Relaxed structures from a DFT study of one Ne atom in amorphous TiO2

They can include metastable forms, forms that only their symmetry keeps from distorting, and reference structures, such as a clean host or a free molecule. Many lattices were held, and may come from another functional. Learned potentials proposed many of the starting structures, and made any amorphous part.

A cell of the film with one added Ne (1 Ne, 72 O and 36 Ti atoms), relaxed in r2SCAN+rVV10:
109
Lattice="10.5975 0.0879 -0.1229 0.0894 10.5452 -0.0913 -0.128 -0.0892 11.1248" pbc="T T T"
Ti 2.96 2.229 0.025
O 5.252 6.207 -0.039
O 9.863 7.12 0.019
O 8.843 9.538 0.026
Ti 6.631 4.927 0.084
Ti 10.59 8.72 0.068
O 10.545 4.604 0.402
O 7.152 1.035 0.626
O 3.659 4.017 0.673
O 1.377 2.338 0.913
O 4.003 8.544 0.94
Ti 10.353 1.413 0.967
O 4.376 1.641 1.079
O 6.811 3.494 1.241
O 6.626 8.266 1.212
O 0.75 10.266 1.154
Ti 2.682 6.98 1.548
Ti 7.79 9.864 1.456
O 1.116 7.976 1.617
Ti 5.915 1.836 1.921
O 7.212 5.791 2.028
Ti 0.622 4.044 2.126
O 1.958 5.372 2.14
O 9.077 0.45 2.243
O 9.9 2.734 2.266
O 6.016 10.562 2.432
O 4.187 6.152 2.52
Ti 4.497 9.431 2.475
Ti 1.452 9.57 2.812
O 2.995 0.091 2.862
Ti 3.553 4.405 2.945
O 5.127 3.414 3.042
O 8.285 8.79 2.989
Ti 6.836 4.291 3.138
Ti 7.004 7.324 3.117
O 2.978 8.239 3.131
O 2.165 3.102 3.227
O 7.332 2.263 3.4
O 10.461 5.04 3.434
Ti 8.998 1.655 3.628
O 5.399 8.202 3.658
O 0.781 0.662 3.818
O 0.431 8.766 4.142
Ti 2.383 1.542 4.17
O 6.051 5.774 4.296
Ti 3.99 6.923 4.316
O 8.079 4.435 4.503
O 8.115 7.143 4.636
O 3.539 4.968 4.678
O 4.09 1.34 4.845
Ti 9.208 8.677 4.799
O 8.915 0.27 4.998
O 9.971 2.698 4.98
O 2.238 6.879 4.996
Ti 9.982 4.519 5.054
O 6.266 10.154 5.371
O 3.144 9.464 5.522
Ti 1.595 8.523 5.796
O 1.733 1.93 5.902
Ti 7.189 5.597 5.876
O 10.349 7.649 5.947
Ti 4.559 0.141 6.1
O 4.339 6.794 6.23
Ti 0.004 1.113 6.319
O 0.902 4.978 6.369
Ti 7.514 0.277 6.545
O 9.028 5.441 6.476
Ti 2.817 5.553 6.497
O 8.364 9.048 6.474
O 0.663 10.024 6.509
O 6.071 1.521 6.96
O 3.3 3.823 7.011
O 6.495 4.304 6.99
O 6.681 7.089 6.962
O 8.929 1.512 7.163
Ti 10.465 6.391 7.274
O 1.823 7.351 7.385
O 4.889 9.294 7.534
O 3.468 0.904 7.656
Ti 2.415 2.394 7.667
Ti 4.888 7.493 7.892
O 0.609 1.923 8.064
Ti 7.725 8.197 8.069
Ti 6.085 2.958 8.172
O 7.467 10.143 8.424
O 3.611 5.959 8.483
O 9.137 7.224 8.459
Ne 10.062 10.072 8.651
Ti 9.5 2.387 8.78
O 9.639 4.104 8.793
O 7.508 2.369 9.13
O 0.692 5.937 9.112
Ti 4.136 10.343 9.139
Ti 2.1 7.246 9.301
O 6.291 7.639 9.258
O 5.209 1.434 9.369
O 3.768 8.319 9.425
O 2.767 3.216 9.517
O 5.442 4.062 9.719
Ti 6.76 0.677 9.935
O 1.039 8.547 9.945
O 2.727 0.529 10.205
Ti 3.725 4.764 10.187
Ti 9.769 5.492 10.177
O 7.913 5.295 10.343
O 9.623 1.553 10.439
O 5.562 9.854 10.358
O 2.578 6.278 10.882
Ti 5.353 7.986 10.902

A cell of the film with one added Ne (1 Ne, 72 O and 36 Ti atoms), relaxed in r2SCAN+rVV10:
109
Lattice="10.5975 0.0879 -0.1229 0.0894 10.5452 -0.0913 -0.128 -0.0892 11.1248" pbc="T T T"
Ti 2.949 2.251 0.007
O 5.237 6.209 -0.028
O 9.884 7.137 -0.01
Ti 10.552 8.761 0.008
O 8.797 9.535 0.024
Ti 6.641 4.942 0.099
O 10.499 4.598 0.416
O 7.175 1.049 0.642
O 3.598 4.044 0.667
O 1.357 2.342 0.894
O 4 8.563 0.94
Ti 10.347 1.409 0.966
O 4.385 1.665 1.031
O 0.734 10.274 1.142
O 6.863 3.502 1.237
O 6.62 8.251 1.225
Ti 2.655 6.999 1.535
Ti 7.761 9.866 1.48
O 1.101 8.007 1.566
Ti 5.915 1.86 1.891
O 7.207 5.798 2.037
Ti 0.599 4.046 2.132
O 1.92 5.399 2.129
O 9.071 0.434 2.262
O 9.889 2.725 2.278
O 5.99 10.57 2.406
O 4.166 6.18 2.506
Ti 4.465 9.452 2.474
O 2.947 0.1 2.81
Ti 1.422 9.559 2.801
O 5.105 3.449 2.931
Ti 3.527 4.432 2.893
O 8.239 8.803 3.021
Ti 6.833 4.3 3.138
Ti 6.968 7.323 3.137
O 2.939 8.25 3.121
O 2.152 3.111 3.209
O 7.308 2.258 3.398
O 10.44 5.032 3.442
Ti 8.98 1.651 3.637
O 5.367 8.219 3.664
O 0.768 0.653 3.84
Ti 2.363 1.543 4.146
O 0.404 8.76 4.145
O 6.044 5.78 4.3
Ti 3.961 6.933 4.313
O 8.056 4.418 4.525
O 3.516 4.981 4.642
O 8.107 7.128 4.641
O 4.055 1.226 4.809
Ti 9.183 8.669 4.808
O 8.91 0.271 5.019
O 9.961 2.682 5.001
O 2.204 6.865 4.984
Ti 9.969 4.502 5.063
Ne 5.385 3.253 5.334
O 6.261 10.153 5.42
O 3.16 9.371 5.52
Ti 1.546 8.485 5.799
O 1.752 1.919 5.897
Ti 7.201 5.612 5.902
O 10.345 7.636 5.952
Ti 4.495 0.027 6.083
O 4.324 6.781 6.225
Ti 0.03 1.093 6.334
O 0.89 4.963 6.367
O 9.032 5.439 6.476
Ti 2.802 5.551 6.478
O 8.369 9.027 6.478
Ti 7.529 0.28 6.564
O 0.68 10.002 6.555
O 6.662 7.118 6.945
O 6.227 1.58 7.012
O 3.293 3.837 6.991
O 6.598 4.387 7.146
O 8.993 1.473 7.214
Ti 10.471 6.373 7.287
O 1.82 7.322 7.376
O 3.533 0.906 7.622
O 4.904 9.284 7.559
Ti 2.454 2.388 7.66
Ti 4.884 7.47 7.901
O 0.666 1.915 8.073
Ti 7.725 8.19 8.077
Ti 6.181 2.974 8.241
O 3.616 5.97 8.496
O 9.122 7.194 8.455
O 7.545 10.123 8.451
Ti 9.562 2.359 8.798
O 9.682 4.088 8.808
O 0.696 5.95 9.118
Ti 4.183 10.361 9.138
O 7.582 2.372 9.216
Ti 2.074 7.303 9.3
O 6.279 7.615 9.258
O 5.279 1.417 9.365
O 3.751 8.338 9.431
O 2.796 3.227 9.497
O 5.442 4.051 9.774
O 0.929 8.611 9.816
Ti 6.828 0.658 9.951
O 2.752 0.555 10.166
Ti 3.73 4.795 10.182
Ti 9.761 5.487 10.171
O 7.906 5.314 10.33
O 9.669 1.438 10.407
O 5.598 9.843 10.365
O 2.559 6.326 10.868
Ti 5.351 7.991 10.911

A cell of the film with one added Ne (1 Ne, 72 O and 36 Ti atoms), relaxed in r2SCAN+rVV10:
109
Lattice="10.5975 0.0879 -0.1229 0.0894 10.5452 -0.0913 -0.128 -0.0892 11.1248" pbc="T T T"
Ti 3.001 2.202 0.037
O 5.218 6.186 -0.025
O 9.832 7.189 0.022
Ti 10.558 8.795 -0.007
O 8.789 9.573 -0.016
Ti 6.623 4.934 0.12
O 10.501 4.656 0.415
O 7.151 1.052 0.646
O 3.636 4.03 0.692
O 1.349 2.364 0.841
Ti 10.359 1.426 0.938
O 4.012 8.539 0.924
O 4.389 1.642 1.111
O 0.74 10.283 1.125
O 6.636 8.236 1.207
O 6.823 3.489 1.261
Ti 2.665 6.977 1.51
O 1.13 8.011 1.532
Ti 7.773 9.869 1.455
Ti 5.934 1.834 1.947
O 7.202 5.781 2.042
Ti 0.601 4.059 2.112
O 1.935 5.389 2.136
O 9.079 0.435 2.235
O 9.89 2.733 2.245
O 6.014 10.538 2.419
O 4.177 6.148 2.502
Ti 4.484 9.419 2.466
O 2.982 0.083 2.841
Ti 1.439 9.555 2.782
Ti 3.544 4.399 2.902
O 5.124 3.412 3.049
O 8.264 8.791 2.989
Ti 6.989 7.311 3.125
O 2.957 8.232 3.106
O 2.156 3.091 3.194
Ti 6.83 4.282 3.157
O 7.342 2.243 3.415
O 10.433 5.031 3.423
Ti 9.023 1.647 3.615
O 5.379 8.192 3.656
O 0.773 0.665 3.783
Ti 2.374 1.532 4.142
O 0.422 8.773 4.118
O 6.036 5.76 4.302
Ti 3.964 6.911 4.295
O 8.064 4.415 4.525
O 3.507 4.963 4.648
O 8.114 7.121 4.621
O 4.078 1.324 4.83
Ti 9.182 8.684 4.766
O 8.932 0.266 4.995
O 9.989 2.693 4.981
O 2.216 6.883 4.973
Ti 9.964 4.515 5.05
O 6.271 10.183 5.322
O 3.14 9.454 5.516
Ti 1.593 8.528 5.782
O 1.734 1.875 5.901
Ti 7.165 5.579 5.894
O 10.324 7.676 5.923
Ti 4.575 0.128 6.079
O 4.302 6.769 6.218
Ti 0 1.08 6.339
O 0.871 5.034 6.318
O 8.3 9.037 6.421
Ti 7.522 0.283 6.523
O 9.011 5.433 6.497
Ti 2.79 5.531 6.456
O 0.639 9.99 6.551
O 6.634 7.069 6.931
O 6.071 1.506 6.957
O 3.279 3.78 6.965
O 6.479 4.282 7.007
O 8.92 1.518 7.151
Ti 10.412 6.454 7.248
O 1.82 7.351 7.365
O 4.938 9.267 7.514
Ti 2.44 2.331 7.639
O 3.497 0.858 7.656
Ti 4.85 7.468 7.879
Ti 7.652 8.224 8.038
O 0.615 1.842 8.079
Ti 6.081 2.93 8.191
O 9.059 7.276 8.413
O 7.533 10.152 8.414
Ne 1.283 4.106 8.532
O 3.555 5.922 8.485
Ti 9.493 2.351 8.785
O 9.575 4.071 8.886
O 7.513 2.349 9.134
O 0.55 6.12 9.138
Ti 4.173 10.324 9.143
O 6.248 7.586 9.238
Ti 2.05 7.304 9.286
O 5.262 1.388 9.376
O 3.745 8.325 9.403
O 3.022 3.078 9.532
O 5.486 4.064 9.745
O 0.948 8.654 9.824
Ti 6.824 0.655 9.951
O 2.781 0.479 10.236
Ti 3.765 4.762 10.189
Ti 9.702 5.55 10.199
O 9.593 1.45 10.402
O 7.863 5.383 10.36
O 5.615 9.815 10.354
O 2.536 6.29 10.841
Ti 5.368 7.976 10.901

A cell of the film with one added Ne (1 Ne, 72 O and 36 Ti atoms), relaxed in r2SCAN+rVV10:
109
Lattice="10.5975 0.0879 -0.1229 0.0894 10.5452 -0.0913 -0.128 -0.0892 11.1248" pbc="T T T"
Ti 3.033 2.25 0.023
O 5.246 6.247 -0.026
O 9.959 7.126 0.026
Ti 10.622 8.75 0.046
O 8.864 9.498 0.043
Ti 6.649 4.988 0.068
O 10.562 4.604 0.42
O 7.21 1.034 0.638
O 3.712 4.049 0.677
O 1.445 2.37 0.893
Ti 10.453 1.409 0.955
O 4.018 8.582 0.962
O 4.404 1.657 1.121
O 0.847 10.275 1.138
O 6.8 3.54 1.175
O 6.621 8.304 1.251
Ti 7.837 9.867 1.48
Ti 2.72 6.999 1.56
O 1.165 8.002 1.613
Ti 5.97 1.86 1.916
O 7.247 5.832 2.017
Ti 0.686 4.054 2.122
O 9.173 0.415 2.227
O 2.018 5.379 2.15
O 10.017 2.708 2.273
O 4.236 6.171 2.536
Ti 4.55 9.454 2.5
O 5.975 0.056 2.557
Ti 1.499 9.576 2.828
O 3.049 0.103 2.915
Ti 3.617 4.414 2.963
O 8.315 8.797 3.013
O 5.211 3.423 3.072
Ti 6.908 4.318 3.093
O 7.5 2.313 3.205
O 2.238 3.101 3.237
Ti 7.024 7.34 3.15
O 3.015 8.253 3.152
O 10.524 5.026 3.44
Ti 9.111 1.627 3.602
O 5.43 8.234 3.699
O 0.816 0.678 3.818
Ti 2.427 1.551 4.2
O 0.469 8.787 4.161
O 6.091 5.798 4.303
Ti 4.024 6.934 4.329
O 8.129 4.495 4.466
O 3.58 4.982 4.686
O 8.13 7.169 4.671
Ti 9.238 8.692 4.826
O 4.121 1.384 4.918
O 8.962 0.259 5.023
O 9.982 2.695 5.012
O 2.273 6.893 5.016
Ti 10.014 4.516 5.055
O 6.311 10.22 5.388
Ne 7.265 2.438 5.503
O 3.151 9.501 5.565
Ti 1.626 8.544 5.813
O 1.743 1.918 5.927
Ti 7.206 5.605 5.898
O 10.365 7.65 5.956
Ti 4.605 0.178 6.166
O 4.375 6.809 6.243
Ti 0.021 1.09 6.367
O 0.929 4.985 6.377
O 9.049 5.426 6.487
Ti 2.845 5.578 6.517
O 8.371 9.043 6.515
Ti 7.542 0.246 6.618
O 0.665 10.007 6.596
O 3.32 3.841 7.018
O 6.503 4.294 7.012
O 6.71 7.079 7
O 6.008 1.407 7.163
O 8.962 1.465 7.228
Ti 10.488 6.384 7.278
O 1.848 7.356 7.389
O 4.923 9.305 7.558
O 3.467 0.919 7.711
Ti 2.426 2.418 7.679
Ti 4.912 7.505 7.912
O 0.632 1.94 8.092
Ti 7.758 8.187 8.124
Ti 6.079 2.97 8.238
O 3.627 5.994 8.492
O 9.161 7.197 8.484
O 7.556 10.128 8.503
Ti 9.529 2.374 8.815
O 9.667 4.095 8.827
O 0.728 5.943 9.11
O 7.523 2.389 9.166
Ti 4.145 10.373 9.172
Ti 2.093 7.303 9.301
O 6.305 7.649 9.286
O 3.769 8.352 9.446
O 5.194 1.488 9.504
O 2.799 3.247 9.523
O 5.458 4.127 9.704
O 0.961 8.615 9.832
Ti 6.777 0.695 9.964
Ti 3.729 4.809 10.196
Ti 9.804 5.498 10.181
O 2.741 0.527 10.25
O 7.947 5.353 10.346
O 9.676 1.481 10.432
O 5.588 9.868 10.371
O 2.575 6.325 10.883
Ti 5.36 8.022 10.927
